Relaxed structures: Fm-3m KF(100) on Immm CsO(011)

11 cells of KF(100) on 7 of CsO(011), with [012] along [5-11]; the film is strained by −0.1% and −3.7% in the plane and +0.9% along its normal. The learned potential PET-MAD placed the film on the substrate, for up to three pairs of terminations. DFT then relaxed up to 6 Å on each side of the interface, with the rest of the substrate held and the rest of the film rigid, and the same atoms of each slab alone.

The interface (56 Cs, 77 F, 77 K and 56 O atoms), relaxed in r2SCAN+rVV10:
266
Lattice="-10.7018 4.9187 0 -8.5614 -9.8374 0 0 0 50.4" pbc="T T F"
Cs -8.578 -8.258 7.101
Cs -14.999 -3.34 7.101
Cs -10.719 -3.34 7.101
Cs -6.438 -3.34 7.101
Cs -12.859 1.579 7.101
Cs -8.578 1.579 7.101
Cs -4.298 1.579 7.101
O -17.143 -5.184 7.824
O -12.862 -5.184 7.824
O -8.581 -5.184 7.824
O -15.002 -0.266 7.824
O -10.722 -0.266 7.824
O -6.441 -0.266 7.824
O -2.16 -0.266 7.824
O -17.141 -4.174 8.94
O -12.861 -4.174 8.94
O -8.58 -4.174 8.94
O -4.299 -4.174 8.94
O -10.72 0.745 8.94
O -6.44 0.745 8.94
O -2.159 0.745 8.94
Cs -14.995 -6.08 9.582
Cs -10.715 -6.08 9.582
Cs -6.434 -6.08 9.582
Cs -12.855 -1.161 9.582
Cs -8.574 -1.161 9.582
Cs -4.294 -1.161 9.582
Cs -10.715 3.757 9.582
Cs -17.123 -4.021 12.045
Cs -12.842 -4.021 12.045
Cs -8.561 -4.021 12.045
Cs -4.281 -4.021 12.045
Cs -10.702 0.898 12.045
Cs -6.421 0.898 12.045
Cs -2.14 0.898 12.045
O -14.982 -5.927 12.681
O -10.702 -5.927 12.681
O -6.421 -5.927 12.681
O -12.842 -1.008 12.681
O -8.561 -1.008 12.681
O -4.281 -1.008 12.681
O -10.702 3.911 12.681
O -14.982 -4.949 13.827
O -10.702 -4.949 13.827
O -6.421 -4.949 13.827
O -12.842 -0.03 13.827
O -8.561 -0.03 13.827
O -4.281 -0.03 13.827
O -10.702 4.888 13.827
Cs -12.842 -6.855 14.462
Cs -8.561 -6.855 14.462
Cs -14.983 -1.936 14.462
Cs -10.702 -1.937 14.462
Cs -6.421 -1.937 14.462
Cs -2.14 -1.937 14.462
Cs -8.561 2.982 14.462
Cs -8.561 -9.716 16.902
Cs -14.983 -4.797 16.902
Cs -10.702 -4.797 16.902
Cs -6.421 -4.797 16.902
Cs -12.842 0.122 16.902
Cs -8.561 0.122 16.902
Cs -4.281 0.122 16.902
O -12.842 -6.703 17.538
O -8.561 -6.703 17.538
O -14.983 -1.784 17.538
O -10.702 -1.784 17.538
O -6.421 -1.784 17.538
O -2.14 -1.784 17.538
O -8.561 3.135 17.538
O -17.123 -5.725 18.684
O -12.842 -5.725 18.684
O -8.561 -5.725 18.684
O -14.982 -0.807 18.684
O -10.702 -0.807 18.684
O -6.421 -0.807 18.684
O -2.14 -0.807 18.684
Cs -10.702 -7.631 19.32
Cs -17.123 -2.713 19.32
Cs -12.842 -2.713 19.32
Cs -8.561 -2.713 19.32
Cs -4.281 -2.713 19.32
Cs -10.702 2.206 19.32
Cs -6.421 2.206 19.32
Cs -17.118 -5.59 21.813
Cs -12.861 -5.569 21.79
Cs -8.592 -5.56 21.773
Cs -15.011 -0.653 21.76
Cs -10.702 -0.669 21.753
Cs -6.387 -0.673 21.775
Cs -2.107 -0.676 21.81
O -4.254 -2.598 22.444
O -10.651 2.301 22.448
O -10.714 -7.488 22.494
O -17.177 -2.56 22.513
O -12.891 -2.572 22.491
O -8.573 -2.582 22.455
O -6.382 2.316 22.464
O -14.964 -6.49 23.55
O -4.247 -1.576 23.538
O -12.883 -1.499 23.536
O -8.566 -1.527 23.516
O -10.721 -6.426 23.551
O -6.465 -6.404 23.556
O -10.659 3.309 23.556
Cs -6.4 -3.467 24.182
Cs -15.066 -3.409 24.218
Cs -10.744 -3.423 24.197
Cs -12.773 1.399 24.174
Cs -8.488 1.405 24.2
Cs -4.267 1.48 24.246
Cs -8.625 -8.318 24.251
K -6.821 -5.538 27.119
K -10.153 -1.395 27.139
K -13.826 -1.012 27.054
F -4.844 -3.874 27.197
F -8.496 -3.474 27.214
F -12.148 -3.057 27.24
K -6.514 -1.792 27.231
F -11.87 0.644 27.227
K -10.944 -8.569 27.348
F -8.85 -7.092 27.313
K -10.509 -5.112 27.252
K -14.193 -4.643 27.349
F -15.831 -2.621 27.277
K -2.866 -2.215 27.263
F -4.484 -0.209 27.338
F -8.183 0.229 27.282
K -6.14 1.767 27.308
K -9.874 2.25 27.282
F -12.588 -6.62 27.358
F -16.316 -6.114 27.399
K -17.901 -4.149 27.376
F -0.772 -0.689 27.386
K -8.888 -7.012 29.936
F -6.856 -5.458 29.868
F -10.552 -5.012 29.909
K -4.827 -3.894 29.855
K -8.511 -3.443 29.864
K -12.197 -2.982 29.881
K -15.886 -2.533 29.907
F -2.8 -2.306 29.912
F -6.484 -1.861 29.891
F -10.167 -1.418 29.863
F -13.859 -0.979 29.852
K -4.449 -0.29 29.944
K -8.149 0.156 29.912
K -11.843 0.59 29.874
F -6.097 1.716 29.947
F -9.805 2.165 29.932
F -10.948 -8.57 29.96
K -12.598 -6.572 29.961
K -16.307 -6.121 29.976
F -14.245 -4.559 29.951
F -17.944 -4.103 29.967
K -0.748 -0.747 29.968
K -10.951 -8.576 32.579
F -8.908 -7.011 32.579
F -12.604 -6.563 32.579
F -16.302 -6.116 32.579
K -6.864 -5.446 32.579
K -10.562 -4.998 32.579
K -14.258 -4.551 32.579
K -17.955 -4.104 32.579
F -4.821 -3.881 32.579
F -8.518 -3.433 32.579
F -12.215 -2.986 32.579
F -15.912 -2.539 32.579
K -2.778 -2.315 32.579
K -6.475 -1.868 32.579
K -10.172 -1.421 32.579
K -13.869 -0.974 32.579
F -0.735 -0.75 32.579
F -4.432 -0.303 32.579
F -8.129 0.144 32.579
F -11.826 0.591 32.579
K -6.086 1.709 32.579
K -9.783 2.156 32.579
F -10.951 -8.576 35.24
K -8.908 -7.011 35.24
K -12.604 -6.563 35.24
K -16.302 -6.116 35.24
F -6.864 -5.446 35.24
F -10.562 -4.998 35.24
F -14.258 -4.551 35.24
F -17.955 -4.104 35.24
K -4.821 -3.881 35.24
K -8.518 -3.433 35.24
K -12.215 -2.986 35.24
K -15.912 -2.539 35.24
F -2.778 -2.315 35.24
F -6.475 -1.868 35.24
F -10.172 -1.421 35.24
F -13.869 -0.974 35.24
K -0.735 -0.75 35.24
K -4.432 -0.303 35.24
K -8.129 0.144 35.24
K -11.826 0.591 35.24
F -6.086 1.709 35.24
F -9.783 2.156 35.24
K -10.951 -8.576 37.901
F -8.908 -7.011 37.901
F -12.604 -6.563 37.901
F -16.302 -6.116 37.901
K -6.864 -5.446 37.901
K -10.562 -4.998 37.901
K -14.258 -4.551 37.901
K -17.955 -4.104 37.901
F -4.821 -3.881 37.901
F -8.518 -3.433 37.901
F -12.215 -2.986 37.901
F -15.912 -2.539 37.901
K -2.778 -2.315 37.901
K -6.475 -1.868 37.901
K -10.172 -1.421 37.901
K -13.869 -0.974 37.901
F -0.735 -0.75 37.901
F -4.432 -0.303 37.901
F -8.129 0.144 37.901
F -11.826 0.591 37.901
K -6.086 1.709 37.901
K -9.783 2.156 37.901
F -10.945 -8.568 40.573
K -8.899 -7.003 40.564
K -12.596 -6.556 40.564
K -16.293 -6.109 40.564
F -6.859 -5.438 40.573
F -10.556 -4.991 40.573
F -14.253 -4.544 40.573
F -17.95 -4.097 40.573
K -4.813 -3.873 40.564
K -8.51 -3.426 40.564
K -12.207 -2.979 40.564
K -15.904 -2.532 40.564
F -2.773 -2.308 40.573
F -6.47 -1.861 40.573
F -10.167 -1.414 40.573
F -13.864 -0.967 40.573
K -0.727 -0.743 40.564
K -4.424 -0.296 40.564
K -8.121 0.151 40.564
K -11.818 0.598 40.564
F -6.08 1.716 40.573
F -9.777 2.163 40.573
K -10.95 -8.576 43.229
F -8.907 -7.012 43.206
F -12.604 -6.564 43.206
F -16.301 -6.117 43.206
K -6.864 -5.446 43.229
K -10.561 -4.999 43.229
K -14.258 -4.552 43.229
K -17.955 -4.105 43.229
F -4.821 -3.881 43.206
F -8.518 -3.434 43.206
F -12.215 -2.987 43.206
F -15.912 -2.54 43.206
K -2.778 -2.316 43.229
K -6.475 -1.869 43.229
K -10.172 -1.422 43.229
K -13.869 -0.974 43.229
F -0.735 -0.751 43.206
F -4.432 -0.304 43.206
F -8.129 0.143 43.206
F -11.826 0.59 43.206
K -6.086 1.709 43.229
K -9.783 2.156 43.229

The strained slab of Fm-3m KF(100) alone (77 F and 77 K atoms), relaxed in r2SCAN+rVV10:
154
Lattice="-10.7018 4.9187 0 -8.5614 -9.8374 0 0 0 30.24" pbc="T T F"
K -10.953 -8.571 7.132
K -6.865 -5.441 7.135
K -10.562 -4.996 7.127
K -14.258 -4.545 7.133
K -17.959 -4.101 7.132
K -2.782 -2.311 7.134
K -6.479 -1.864 7.123
K -10.172 -1.417 7.147
K -13.87 -0.968 7.13
K -6.088 1.714 7.13
K -9.786 2.164 7.126
F -8.911 -7.006 7.152
F -12.606 -6.56 7.155
F -16.303 -6.109 7.157
F -4.824 -3.877 7.154
F -8.521 -3.43 7.157
F -12.215 -2.98 7.157
F -15.915 -2.535 7.156
F -0.739 -0.746 7.154
F -4.437 -0.298 7.154
F -8.13 0.15 7.151
F -11.829 0.599 7.159
F -10.954 -8.574 9.797
K -8.911 -7.008 9.806
K -12.605 -6.563 9.807
K -16.306 -6.114 9.806
F -6.869 -5.444 9.797
F -10.564 -4.995 9.795
F -14.262 -4.547 9.798
F -17.96 -4.103 9.797
K -4.826 -3.879 9.805
K -8.519 -3.432 9.81
K -12.217 -2.982 9.806
K -15.916 -2.537 9.808
F -2.784 -2.313 9.798
F -6.48 -1.864 9.794
F -10.174 -1.417 9.8
F -13.872 -0.97 9.795
K -0.739 -0.751 9.805
K -4.435 -0.301 9.805
K -8.133 0.149 9.802
K -11.828 0.593 9.81
F -6.089 1.713 9.795
F -9.787 2.16 9.795
K -10.952 -8.576 12.466
F -8.909 -7.011 12.466
F -12.606 -6.564 12.466
F -16.303 -6.117 12.466
K -6.866 -5.446 12.466
K -10.563 -4.999 12.466
K -14.26 -4.552 12.466
K -17.957 -4.105 12.466
F -4.823 -3.881 12.466
F -8.52 -3.434 12.466
F -12.217 -2.987 12.466
F -15.914 -2.54 12.466
K -2.78 -2.316 12.466
K -6.477 -1.869 12.466
K -10.174 -1.422 12.466
K -13.871 -0.975 12.466
F -0.737 -0.751 12.466
F -4.434 -0.304 12.466
F -8.131 0.143 12.466
F -11.828 0.59 12.466
K -6.088 1.708 12.466
K -9.785 2.155 12.466
F -10.952 -8.576 15.127
K -8.909 -7.011 15.127
K -12.606 -6.564 15.127
K -16.303 -6.117 15.127
F -6.866 -5.446 15.127
F -10.563 -4.999 15.127
F -14.26 -4.552 15.127
F -17.957 -4.105 15.127
K -4.823 -3.881 15.127
K -8.52 -3.434 15.127
K -12.217 -2.987 15.127
K -15.914 -2.54 15.127
F -2.78 -2.316 15.127
F -6.477 -1.869 15.127
F -10.174 -1.422 15.127
F -13.871 -0.975 15.127
K -0.737 -0.751 15.127
K -4.434 -0.304 15.127
K -8.131 0.143 15.127
K -11.828 0.59 15.127
F -6.088 1.708 15.127
F -9.785 2.155 15.127
K -10.952 -8.576 17.788
F -8.909 -7.011 17.788
F -12.606 -6.564 17.788
F -16.303 -6.117 17.788
K -6.866 -5.446 17.788
K -10.563 -4.999 17.788
K -14.26 -4.552 17.788
K -17.957 -4.105 17.788
F -4.823 -3.881 17.788
F -8.52 -3.434 17.788
F -12.217 -2.987 17.788
F -15.914 -2.54 17.788
K -2.78 -2.316 17.788
K -6.477 -1.869 17.788
K -10.174 -1.422 17.788
K -13.871 -0.975 17.788
F -0.737 -0.751 17.788
F -4.434 -0.304 17.788
F -8.131 0.143 17.788
F -11.828 0.59 17.788
K -6.088 1.708 17.788
K -9.785 2.155 17.788
F -10.947 -8.569 20.46
K -8.901 -7.004 20.451
K -12.598 -6.557 20.451
K -16.295 -6.11 20.451
F -6.861 -5.439 20.46
F -10.557 -4.992 20.46
F -14.254 -4.545 20.46
F -17.951 -4.098 20.46
K -4.815 -3.874 20.451
K -8.512 -3.427 20.451
K -12.209 -2.98 20.451
K -15.905 -2.532 20.451
F -2.774 -2.309 20.46
F -6.471 -1.862 20.46
F -10.168 -1.415 20.46
F -13.865 -0.967 20.46
K -0.728 -0.744 20.451
K -4.426 -0.297 20.451
K -8.122 0.151 20.451
K -11.819 0.598 20.451
F -6.082 1.715 20.46
F -9.779 2.163 20.46
K -10.952 -8.577 23.117
F -8.909 -7.012 23.093
F -12.606 -6.565 23.093
F -16.303 -6.118 23.093
K -6.866 -5.447 23.117
K -10.563 -5 23.117
K -14.26 -4.552 23.117
K -17.957 -4.105 23.117
F -4.823 -3.882 23.093
F -8.52 -3.435 23.093
F -12.217 -2.988 23.093
F -15.914 -2.541 23.093
K -2.78 -2.317 23.117
K -6.477 -1.869 23.117
K -10.174 -1.422 23.117
K -13.871 -0.975 23.117
F -0.737 -0.752 23.093
F -4.434 -0.305 23.093
F -8.131 0.142 23.093
F -11.828 0.589 23.093
K -6.088 1.708 23.117
K -9.785 2.155 23.117
